Relaxed surfaces of Hf3AlC (Cmcm)

Miller indices refer to the conventional cell with roughly a = 3.4 Å, b = 11.5 Å, c = 9.0 Å. A slab's termination, or an adsorbate's site, needn't be the most stable one. Unless it was free, the lattice is the bulk crystal's, which may come from another functional.

A (100) slab (12 Al, 12 C and 36 Hf atoms), relaxed in r2SCAN:
60
Lattice="9.0058 0 0 0 11.4677 0 0 0 23.3723" pbc="T T F"
Hf 6.754 0.198 7.511
Hf 2.251 11.27 7.511
Al 2.251 2.908 7.618
Hf 4.892 4.266 7.618
Hf 8.616 4.266 7.618
Hf 0.389 7.202 7.618
Hf 4.113 7.202 7.618
Al 6.754 8.559 7.618
C 0 0 7.651
C 4.503 0 7.651
Al 6.754 2.811 9.07
Al 2.251 8.657 9.07
Hf 0.305 1.516 9.173
Hf 4.198 1.516 9.173
Hf 2.251 5.256 9.223
C 0 5.734 9.156
C 4.503 5.734 9.156
Hf 6.754 6.212 9.223
Hf 4.808 9.952 9.173
Hf 8.701 9.952 9.173
C 0 0 10.833
C 4.503 0 10.833
Al 2.251 2.882 10.827
Hf 4.894 4.254 10.845
Hf 8.615 4.254 10.845
Hf 0.391 7.214 10.845
Hf 4.112 7.214 10.845
Al 6.754 8.586 10.827
Hf 6.754 0.465 10.913
Hf 2.251 11.002 10.913
Hf 0.391 1.48 12.527
Hf 4.112 1.48 12.527
Al 6.754 2.852 12.545
Hf 2.251 5.269 12.459
C 0 5.734 12.539
C 4.503 5.734 12.539
Hf 6.754 6.199 12.459
Al 2.251 8.616 12.545
Hf 4.894 9.988 12.527
Hf 8.615 9.988 12.527
Hf 6.754 0.478 14.149
Hf 2.251 10.99 14.149
C 0 0 14.217
C 4.503 0 14.217
Hf 4.808 4.218 14.2
Hf 8.701 4.218 14.2
Hf 0.305 7.25 14.2
Hf 4.198 7.25 14.2
Al 2.251 2.923 14.302
Al 6.754 8.544 14.302
C 0 5.734 15.722
C 4.503 5.734 15.722
Hf 0.389 1.468 15.754
Hf 4.113 1.468 15.754
Al 6.754 2.826 15.755
Al 2.251 8.642 15.755
Hf 4.892 10 15.754
Hf 8.616 10 15.754
Hf 2.251 5.536 15.862
Hf 6.754 5.932 15.862

A (100) slab with H added as an adsorbate (12 Al, 12 C, 1 H and 36 Hf atoms), relaxed in r2SCAN with the first 30 atoms held:
61
Lattice="9.0058 0 0 0 11.4677 0 0 0 23.3723" pbc="T T F"
Hf 6.754 0.198 6.261
Hf 2.251 11.27 6.261
C 0 0 6.401
C 4.503 0 6.401
Al 2.251 2.908 6.368
Hf 4.892 4.266 6.368
Hf 8.616 4.266 6.368
Hf 0.389 7.202 6.368
Hf 4.113 7.202 6.368
Al 6.754 8.559 6.368
Al 6.754 2.811 7.82
Al 2.251 8.657 7.82
Hf 0.305 1.516 7.923
Hf 4.198 1.516 7.923
C 0 5.734 7.906
C 4.503 5.734 7.906
Hf 4.808 9.952 7.923
Hf 8.701 9.952 7.923
Hf 2.251 5.256 7.973
Hf 6.754 6.212 7.973
C 0 0 9.583
C 4.503 0 9.583
Al 2.251 2.882 9.577
Hf 4.894 4.254 9.595
Hf 8.615 4.254 9.595
Hf 0.391 7.214 9.595
Hf 4.112 7.214 9.595
Al 6.754 8.586 9.577
Hf 6.754 0.465 9.663
Hf 2.251 11.002 9.663
Hf 2.251 5.295 11.191
Hf 6.754 6.202 11.213
Hf 0.395 1.471 11.282
Hf 4.108 1.471 11.282
Al 6.754 2.848 11.296
C 4.507 5.735 11.293
C 9.002 5.735 11.293
Al 2.251 8.597 11.27
Hf 4.905 9.988 11.284
Hf 8.604 9.988 11.284
Hf 6.754 0.499 12.934
Al 2.251 3.019 12.926
Hf 0.309 7.253 12.949
Hf 4.194 7.253 12.949
Hf 2.251 10.916 12.854
C 0.018 0.006 12.989
C 4.485 0.006 12.989
Hf 4.832 4.22 12.953
Hf 8.676 4.22 12.953
Al 6.754 8.541 13.069
Hf 0.593 1.481 14.54
Hf 3.909 1.481 14.54
C 0 5.729 14.47
C 4.503 5.729 14.47
Al 2.251 8.622 14.528
Hf 4.89 10.008 14.501
Hf 8.618 10.008 14.501
Al 6.754 2.799 14.552
Hf 2.251 5.523 14.603
Hf 6.754 5.947 14.62
H 2.251 1.708 15.696

A (100) slab with H added as an adsorbate (12 Al, 12 C, 1 H and 36 Hf atoms), relaxed in r2SCAN with the first 30 atoms held:
61
Lattice="9.0058 0 0 0 11.4677 0 0 0 23.3723" pbc="T T F"
Hf 6.754 0.198 6.261
Hf 2.251 11.27 6.261
C 0 0 6.401
C 4.503 0 6.401
Al 2.251 2.908 6.368
Hf 4.892 4.266 6.368
Hf 8.616 4.266 6.368
Hf 0.389 7.202 6.368
Hf 4.113 7.202 6.368
Al 6.754 8.559 6.368
Al 6.754 2.811 7.82
Al 2.251 8.657 7.82
Hf 0.305 1.516 7.923
Hf 4.198 1.516 7.923
C 0 5.734 7.906
C 4.503 5.734 7.906
Hf 4.808 9.952 7.923
Hf 8.701 9.952 7.923
Hf 2.251 5.256 7.973
Hf 6.754 6.212 7.973
C 0 0 9.583
C 4.503 0 9.583
Al 2.251 2.882 9.577
Hf 4.894 4.254 9.595
Hf 8.615 4.254 9.595
Hf 0.391 7.214 9.595
Hf 4.112 7.214 9.595
Al 6.754 8.586 9.577
Hf 6.754 0.465 9.663
Hf 2.251 11.002 9.663
Hf 2.251 5.272 11.205
Hf 6.754 6.188 11.205
Hf 0.392 1.479 11.284
Hf 4.111 1.479 11.284
Al 6.754 2.855 11.278
C 0.002 5.734 11.291
C 4.501 5.734 11.291
Al 2.251 8.617 11.291
Hf 4.902 9.992 11.284
Hf 8.607 9.992 11.284
Hf 6.754 0.516 12.943
Hf 4.814 4.213 12.938
Hf 8.695 4.213 12.938
Hf 2.251 10.966 12.908
C 4.504 0.005 12.97
C 9.005 0.005 12.97
Al 2.251 2.938 13.029
Hf 0.322 7.243 12.962
Hf 4.181 7.243 12.962
Al 6.754 8.473 13.007
Hf 0.43 1.467 14.5
Hf 4.072 1.467 14.5
Al 6.754 2.853 14.529
C 0.002 5.715 14.471
C 4.501 5.715 14.471
Al 2.251 8.621 14.544
Hf 4.895 9.976 14.482
Hf 8.614 9.976 14.482
Hf 2.251 5.502 14.615
Hf 6.754 5.923 14.613
H 6.754 10.802 14.696

A (100) slab with H added as an adsorbate (12 Al, 12 C, 1 H and 36 Hf atoms), relaxed in r2SCAN with the first 30 atoms held:
61
Lattice="9.0058 0 0 0 11.4677 0 0 0 23.3723" pbc="T T F"
Hf 6.754 0.198 6.261
Hf 2.251 11.27 6.261
C 0 0 6.401
C 4.503 0 6.401
Al 2.251 2.908 6.368
Hf 4.892 4.266 6.368
Hf 8.616 4.266 6.368
Hf 0.389 7.202 6.368
Hf 4.113 7.202 6.368
Al 6.754 8.559 6.368
Al 6.754 2.811 7.82
Al 2.251 8.657 7.82
Hf 0.305 1.516 7.923
Hf 4.198 1.516 7.923
C 0 5.734 7.906
C 4.503 5.734 7.906
Hf 4.808 9.952 7.923
Hf 8.701 9.952 7.923
Hf 2.251 5.256 7.973
Hf 6.754 6.212 7.973
C 0 0 9.583
C 4.503 0 9.583
Al 2.251 2.882 9.577
Hf 4.894 4.254 9.595
Hf 8.615 4.254 9.595
Hf 0.391 7.214 9.595
Hf 4.112 7.214 9.595
Al 6.754 8.586 9.577
Hf 6.754 0.465 9.663
Hf 2.251 11.002 9.663
Hf 2.246 5.269 11.227
Hf 6.759 6.199 11.226
Hf 0.402 1.477 11.279
Hf 4.107 1.479 11.278
Al 6.76 2.846 11.275
C 0 5.734 11.316
C 4.503 5.734 11.281
Al 2.246 8.621 11.272
Hf 4.897 9.988 11.277
Hf 8.604 9.991 11.278
Hf 6.753 0.495 12.899
Hf 4.832 4.205 12.925
Hf 4.174 7.262 12.925
Hf 2.251 10.969 12.9
C -0.001 -0.001 12.965
C 4.502 -0.001 12.968
Al 2.251 2.934 13.035
Hf 8.665 4.202 12.968
Hf 0.342 7.268 12.963
Al 6.754 8.535 13.032
C 4.499 5.733 14.449
Hf 0.398 1.482 14.487
Hf 4.099 1.476 14.493
C 9.001 5.734 14.542
Hf 4.906 9.99 14.492
Hf 8.606 9.984 14.486
Al 6.754 2.825 14.556
Hf 2.335 5.475 14.577
Hf 6.672 5.993 14.575
Al 2.25 8.639 14.56
H 8.977 5.758 15.655
